Relaxed crystal structures

Ni5Ga3Ge2 (Cmcm), relaxed in r2SCAN:
{"group": "Cmcm", "cell": {"a": 3.863, "b": 11.988, "c": 11.042}, "sites": [["Ni", "4c", 0, 0.3386, 0.25], ["Ni", "8f", 0, 0.159, 0.1318], ["Ni", "8f", 0, 0.4806, 0.6316], ["Ga", "4a", 0, 0, 0], ["Ga", "8f", 0, 0.3311, 0.0222], ["Ge", "4c", 0, 0.7091, 0.25], ["Ge", "4c", 0, 0.9622, 0.25]]}

La5NiGa2 (Fmmm), relaxed in r2SCAN:
{"group": "Fmmm", "cell": {"a": 11.636, "b": 12.011, "c": 13.002}, "sites": [["La", "8e", 0.25, 0.25, 0], ["La", "16m", 0, 0.1521, 0.1481], ["La", "16n", 0.3183, 0, 0.1386], ["Ni", "8g", 0.1106, 0, 0], ["Ga", "8h", 0, 0.3677, 0], ["Ga", "8f", 0.25, 0.25, 0.25]]}

La5NiGa4 (P-1), relaxed in r2SCAN:
{"group": "P-1", "cell": {"a": 7.368, "b": 8.864, "c": 9.689, "alpha": 110.73, "beta": 112.81, "gamma": 74.57}, "sites": [["Ni", "2i", -0.0035, 0.0869, 0.131], ["Ga", "2i", 0.827, 0.297, 0.5425], ["Ga", "2i", 0.6316, 0.5032, 0.9408], ["Ga", "2i", 0.437, 0.7017, 0.3389], ["Ga", "2i", 0.2511, 0.909, 0.7334], ["La", "2i", 0.3575, 0.3404, 0.314], ["La", "2i", 0.1762, 0.5537, 0.7159], ["La", "2i", 0.9664, 0.7426, 0.1109], ["La", "2i", 0.7922, 0.935, 0.539], ["La", "2i", 0.615, 0.1281, 0.9263]]}

Lu6NiGa2 (Immm), relaxed in r2SCAN:
{"group": "Immm", "cell": {"a": 9.064, "b": 9.261, "c": 10.045}, "sites": [["Lu", "8n", 0.285, 0.1819, 0], ["Lu", "8m", 0.3084, 0, 0.3123], ["Lu", "8l", 0, 0.1917, 0.2447], ["Ni", "4j", 0.5, 0, 0.1143], ["Ga", "4g", 0, 0.3443, 0], ["Ga", "2c", 0.5, 0.5, 0], ["Ga", "2a", 0, 0, 0]]}

Y6NiGaGe (Immm), relaxed in r2SCAN:
{"group": "Immm", "cell": {"a": 9.265, "b": 9.634, "c": 10.413}, "sites": [["Y", "8n", 0.2919, 0.1782, 0], ["Y", "8m", 0.3148, 0, 0.3175], ["Y", "8l", 0, 0.1884, 0.2447], ["Ni", "4j", 0.5, 0, 0.1189], ["Ge", "4g", 0, 0.3312, 0], ["Ga", "2c", 0.5, 0.5, 0], ["Ga", "2a", 0, 0, 0]]}

Lu13Ni2Ga3 (Immm), no spin, relaxed in r2SCAN:
{"group": "Immm", "cell": {"a": 9.215, "b": 9.079, "c": 10.547}, "sites": [["Lu", "8n", 0.2833, 0.1833, 0], ["Lu", "8m", 0.3136, 0, 0.3065], ["Lu", "8l", 0, 0.1901, 0.2385], ["Ni", "4j", 0.5, 0, 0.1112], ["Ga", "4g", 0, 0.3486, 0], ["Lu", "2c", 0.5, 0.5, 0], ["Ga", "2a", 0, 0, 0]]}

Lu4NiGa (Imm2), no spin, relaxed in r2SCAN:
{"group": "Imm2", "cell": {"a": 9.267, "b": 9.247, "c": 9.61}, "sites": [["Lu", "8e", 0.2739, 0.1815, 0.005], ["Lu", "4c", 0.2995, 0, 0.3284], ["Lu", "4c", 0.2941, 0, 0.6708], ["Lu", "4d", 0, 0.1999, 0.2381], ["Lu", "4d", 0, 0.2045, 0.765], ["Ni", "4d", 0, 0.3549, 0.0032], ["Ni", "2b", 0, 0.5, 0.6353], ["Ga", "2b", 0, 0.5, 0.3858], ["Ga", "2a", 0, 0, -0.0011], ["Ga", "2a", 0, 0, 0.5033]]}

Hf6NiGe2 (I4/m), relaxed in r2SCAN:
{"group": "I4/m", "cell": {"a": 6.55, "c": 15.798}, "sites": [["Hf", "8h", 0.1509, 0.6695, 0], ["Hf", "16i", 0.1557, 0.6561, 0.3332], ["Ni", "4e", 0, 0, 0.0789], ["Ge", "4e", 0, 0, 0.2427], ["Ge", "4e", 0, 0, 0.4181]]}
